Relaxed crystal structures

SrZrGeO5 (C2/c), relaxed in r2SCAN+rVV10:
{"group": "C2/c", "cell": {"a": 6.938, "b": 9.349, "c": 7.484, "beta": 113.01}, "sites": [["Sr", "4e", 0, 0.3321, 0.25], ["Zr", "4a", 0, 0, 0], ["Ge", "4e", 0, 0.6823, 0.25], ["O", "4e", 0, 0.0768, 0.25], ["O", "8f", 0.1036, 0.21, 0.616], ["O", "8f", 0.183, 0.4338, 0.9157]]}

SrZrTeO6 (P312), relaxed in r2SCAN+rVV10:
{"group": "P312", "cell": {"a": 5.404, "c": 5.221}, "sites": [["Sr", "1a", 0, 0, 0], ["Zr", "1d", "1/3", "2/3", 0.5], ["Te", "1f", "2/3", "1/3", 0.5], ["O", "6l", 0.3883, 0.0237, 0.7082]]}

CaZr(BO3)2 (R-3), relaxed in r2SCAN+rVV10:
{"group": "R-3", "cell": {"a": 4.93, "c": 16.005}, "sites": [["Ca", "3a", 0, 0, 0], ["Zr", "3b", 0, 0, 0.5], ["B", "6c", 0, 0, 0.2439], ["O", "18f", 0.0322, 0.2937, 0.2443]]}

SrZrSiO5 (C2/c), relaxed in r2SCAN+rVV10:
{"group": "C2/c", "cell": {"a": 6.843, "b": 9.175, "c": 7.412, "beta": 113.21}, "sites": [["Sr", "4e", 0, 0.3356, 0.25], ["Zr", "4a", 0, 0, 0], ["Si", "4e", 0, 0.6832, 0.25], ["O", "4e", 0, 0.0792, 0.25], ["O", "8f", 0.0986, 0.2135, 0.6249], ["O", "8f", 0.1785, 0.426, 0.9039]]}
